Relaxed structures from a DFT study of an interstitial N2 molecule in amorphous InGaZnO4 of low density (5.53 g/cm³)

They can include metastable forms and reference structures, such as a clean host or a free molecule. Learned potentials proposed many of the starting structures, and made any amorphous part.

A periodic cell (Ga24In24N2O96Zn24), relaxed in r2SCAN:
170
Lattice="13.0894 0 0 0 13.0894 0 0 0 13.0894" pbc="T T T"
In 1.124 0.257 0.058
Ga 9.514 2.503 0.138
Ga 4.033 0.804 0.155
Zn 3.687 4.096 0.196
O 9.764 6.939 0.232
O 8.004 9.528 0.167
O 9.747 4.348 0.276
In 9.726 10.792 0.333
O 11.602 11.992 0.308
O 7.754 2.346 0.363
In 13 10.297 0.506
O 4.711 2.431 0.694
O 1.833 3.583 0.7
Zn 11.49 7.586 0.788
O 13.017 6.19 0.93
O 4.269 10.42 0.868
O 5.37 7.961 1.014
Zn 5.785 11.642 1.091
O 1.473 8.922 1.31
O 2.948 0.01 1.438
Ga 6.404 2.106 1.447
Zn 2.586 11.011 1.427
O 10.49 1.838 1.524
O 11.243 9.46 1.48
O 0.15 1.126 1.633
Zn 7.26 8.588 1.613
O 4.188 5.25 1.911
In 9.316 5.692 1.946
Ga 5.59 6.433 2.049
O 0.802 11.451 2.05
O 9.284 12.045 1.976
O 6.146 0.35 2.091
Ga 1.105 2.621 2.114
O 7.434 6.618 2.111
In 11.251 13.083 2.178
O 6.565 10.421 2.425
Zn 4.702 9.283 2.463
O 12.777 3.683 2.716
Ga 11.103 2.871 2.914
O 6.048 3.211 2.903
Zn 4.066 3.471 2.924
O 11.01 6.855 2.915
In 12.904 5.732 2.973
Ga 8.09 11.266 3.092
Zn 1.622 8.664 3.217
O 2.516 2.329 3.253
O 9.933 4.213 3.339
Zn 2.732 0.411 3.381
O 3.111 9.898 3.379
In 11.137 9.662 3.539
O 4.878 7.392 3.625
O 9.017 9.764 3.603
Zn 3.287 6.163 3.724
O 1.493 6.779 3.659
O 11.648 11.688 3.739
Ga 0.37 11.434 3.795
Ga 5.895 0.148 3.854
O 11.339 1.359 3.958
O 0.277 9.632 4.42
O 4.271 12.698 4.402
O 7.393 12.301 4.508
Ga 6.595 3.211 4.623
O 3.68 4.443 4.631
O 1.642 12.342 4.699
Ga 10.946 6.759 4.827
O 8.265 2.505 4.973
O 7.457 7.719 4.981
O 12.435 5.727 5.098
O 5.897 1.549 5.184
Ga 5.683 8.107 5.154
Ga 8.803 8.903 5.22
In 3.484 10.843 5.156
O 10.658 8.53 5.277
O 5.359 9.883 5.422
In 9.495 4.037 5.503
O 6.367 4.761 5.51
O 9.426 6.046 5.466
Ga 11.331 1.246 5.78
Zn 1.158 6.354 5.806
Zn 2.604 3.41 5.928
In 7.967 0.728 5.993
O 3.069 6.627 6.048
Ga 4.589 5.374 6.054
O 11.105 3.06 6.189
Zn 6.747 10.935 6.202
O 2.624 1.595 6.348
Ga 0.712 9.598 6.303
O 9.906 0.284 6.462
In 4.468 0.752 6.532
In 7.563 6.216 6.562
O 2.534 9.579 6.599
O 8.322 9.987 6.576
O 5.51 6.964 6.655
In 1.346 13.006 6.731
O 0.274 7.89 6.764
O 12.769 1.099 6.876
O 1.27 4.547 6.956
O 13.054 11.134 7.025
O 3.375 12.098 6.951
O 6.42 12.671 7.033
In 12.434 4.034 7.342
O 4.101 4.168 7.333
O 8.636 4.487 7.54
Zn 3.71 7.717 7.506
O 11.562 5.829 8.061
O 8.45 7.306 8.074
Ga 12.184 7.556 8.059
Zn 8.893 9.188 8.255
Zn 9.566 0.217 8.406
O 7.992 1.407 8.405
In 3.379 10.692 8.441
Zn 2.529 4.721 8.483
O 11.021 8.936 8.517
O 4.717 9.125 8.455
In 11.509 11.123 8.451
O 4.955 1.367 8.584
O 9.391 11.27 8.722
Ga 6.492 0.335 8.755
O 1.399 0.152 8.922
Zn 4.873 3.406 8.949
In 9.638 5.871 8.904
Zn 12.8 1.181 8.964
Zn 8.05 3.337 9.008
O 12.23 3.014 9.183
O 2.826 6.578 9.187
O 11.229 0.076 9.286
O 1.735 10.026 9.444
O 3.038 3.244 9.669
O 6.445 4.23 9.652
O 0.006 7.511 9.726
In 3.006 1.196 9.88
Zn 1.863 8.219 9.88
Ga 5.796 8.759 9.896
O 7.63 9.13 10.018
O 6.608 12.13 10.016
O 3.662 12.164 10.015
O 9.574 4.227 10.311
O 5.341 7.061 10.42
O 12.223 10.851 10.412
In 8.402 11.062 10.547
In 1.082 11.701 10.515
Zn 13.071 5.843 10.59
Ga 11.185 3.28 10.666
O 10.221 6.906 10.699
In 11.572 8.806 10.678
Ga 6.2 5.5 10.958
Ga 3.491 6.349 10.969
N 7.023 1.899 11.134
Ga 5.091 11.736 11.084
N 5.931 1.851 11.206
O 5.246 9.925 11.232
O 0.08 0.42 11.308
O 9.91 9.682 11.512
In 11.166 12.959 11.463
O 12.124 4.58 11.599
O 10.5 1.944 11.72
O 1.653 5.768 11.694
O 7.773 6.096 11.683
O 2.954 8.029 11.704
O 4.55 5.084 11.842
In 8.539 8.094 11.812
Ga 9.613 5.503 11.93
O 9.226 12.307 11.926
O 2.762 1.054 11.954
O 12.671 8.493 12.415
O 1.456 11.317 12.539
O 5.323 12.699 12.616
Zn 4.377 8.969 12.69
Zn 0.465 4.539 12.92
In 1.357 7.445 13.012

A periodic cell (Ga24In24N2O96Zn24), relaxed in HSE06:
170
Lattice="13.0894 0 0 0 13.0894 0 0 0 13.0894" pbc="T T T"
In 1.124 0.257 0.045
Ga 4.025 0.802 0.138
Ga 9.509 2.501 0.146
Zn 3.712 4.098 0.205
O 9.76 6.923 0.218
O 8.034 9.504 0.169
O 9.717 4.345 0.258
In 9.717 10.793 0.324
O 11.582 11.984 0.308
O 7.763 2.318 0.408
In 12.982 10.302 0.521
O 4.72 2.419 0.671
O 1.847 3.583 0.693
Zn 11.474 7.583 0.811
O 13.038 6.202 0.934
O 4.261 10.421 0.874
O 5.369 7.966 1.035
Zn 5.761 11.654 1.096
O 1.457 8.936 1.309
O 2.944 0.009 1.421
Zn 2.567 11.01 1.401
O 10.515 1.843 1.512
Ga 6.389 2.095 1.457
O 11.24 9.464 1.504
O 0.159 1.13 1.608
Zn 7.255 8.582 1.603
O 4.207 5.245 1.921
In 9.305 5.668 1.928
O 9.288 12.04 1.968
O 6.129 0.343 2.105
Ga 1.111 2.622 2.097
Ga 5.593 6.438 2.063
O 7.435 6.598 2.102
O 0.792 11.453 2.053
In 11.247 0 2.167
O 6.57 10.425 2.413
Zn 4.697 9.296 2.469
O 12.787 3.692 2.699
Ga 11.117 2.877 2.904
O 6.028 3.177 2.925
O 10.999 6.793 2.872
Zn 4.055 3.484 2.951
In 12.924 5.734 2.965
Ga 8.079 11.284 3.08
O 2.512 2.324 3.239
Zn 1.607 8.68 3.217
O 9.915 4.188 3.325
Zn 2.733 0.409 3.372
O 3.11 9.895 3.395
In 11.116 9.72 3.545
O 1.5 6.788 3.648
O 4.888 7.385 3.638
O 9.01 9.804 3.623
O 11.656 11.718 3.734
Zn 3.29 6.176 3.751
Ga 0.374 11.445 3.797
Ga 5.886 0.15 3.866
O 11.347 1.37 3.949
O 0.264 9.654 4.426
O 4.266 12.694 4.407
O 7.392 12.315 4.501
Ga 6.585 3.205 4.638
O 3.666 4.448 4.653
O 1.636 12.351 4.708
Ga 10.931 6.748 4.776
O 8.25 2.513 5.005
O 7.461 7.714 4.983
O 12.44 5.76 5.064
O 5.892 1.541 5.199
Ga 5.689 8.102 5.163
O 10.648 8.517 5.219
Ga 8.8 8.903 5.21
In 3.487 10.84 5.16
O 9.432 6.024 5.45
O 5.359 9.876 5.426
In 9.511 4.023 5.491
O 6.358 4.752 5.523
Ga 11.343 1.258 5.767
Zn 1.153 6.371 5.813
In 7.967 0.724 5.988
Zn 2.599 3.417 5.971
Ga 4.588 5.375 6.066
O 3.073 6.632 6.062
O 11.14 3.079 6.167
Zn 6.75 10.927 6.207
Ga 0.703 9.612 6.303
O 9.905 0.318 6.448
O 2.636 1.593 6.363
In 4.469 0.743 6.54
In 7.575 6.203 6.545
O 2.519 9.611 6.599
O 8.316 9.962 6.579
O 5.522 6.957 6.655
In 1.355 13.012 6.734
O 0.271 7.906 6.776
O 12.77 1.081 6.87
O 3.378 12.099 6.949
O 1.25 4.551 6.982
O 13.037 11.131 7.039
O 6.438 12.67 7.029
In 12.426 4.034 7.373
O 4.094 4.185 7.351
O 8.655 4.487 7.531
Zn 3.732 7.692 7.539
O 11.571 5.83 8.076
O 8.448 7.276 8.065
Ga 12.188 7.558 8.068
Zn 8.892 9.159 8.25
Zn 9.58 0.215 8.387
O 7.999 1.404 8.405
In 3.378 10.7 8.438
Zn 2.53 4.721 8.502
O 11.014 8.923 8.52
O 4.713 9.138 8.465
In 11.502 11.108 8.454
O 4.971 1.36 8.573
Ga 6.505 0.333 8.748
O 9.399 11.268 8.703
O 1.398 0.141 8.93
In 9.646 5.867 8.897
Zn 12.785 1.162 8.953
Zn 8.045 3.344 8.988
Zn 4.868 3.387 8.951
O 12.205 2.995 9.181
O 2.824 6.587 9.206
O 11.225 0.056 9.299
O 1.769 10.043 9.476
O 3.033 3.212 9.659
O 6.439 4.22 9.661
O 0 7.523 9.736
In 3.005 1.177 9.873
Zn 1.856 8.232 9.906
Ga 5.798 8.768 9.899
O 7.633 9.13 10.014
O 6.638 12.135 10.013
O 3.712 12.179 9.981
O 9.582 4.239 10.307
O 5.337 7.073 10.417
O 12.226 10.818 10.388
In 8.422 11.056 10.519
In 1.049 11.693 10.517
Zn 13.064 5.857 10.607
Ga 11.183 3.284 10.674
O 10.214 6.902 10.691
In 11.565 8.8 10.684
Ga 6.192 5.509 10.944
Ga 3.489 6.369 10.984
Ga 5.116 11.743 11.068
N 5.992 1.838 11.209
N 7.079 1.877 11.152
O 5.262 9.934 11.235
O 0.062 0.398 11.314
O 9.907 9.68 11.5
In 11.151 12.978 11.472
O 12.146 4.562 11.594
O 10.49 1.949 11.721
O 1.646 5.801 11.7
O 7.762 6.112 11.667
O 2.953 8.036 11.727
O 4.548 5.1 11.837
In 8.55 8.093 11.805
O 2.753 1.035 11.938
Ga 9.586 5.504 11.918
O 9.232 12.286 11.907
O 12.653 8.503 12.427
O 1.424 11.32 12.539
O 5.313 12.698 12.606
Zn 4.391 8.98 12.692
Zn 0.486 4.556 12.923
In 1.341 7.47 13.013
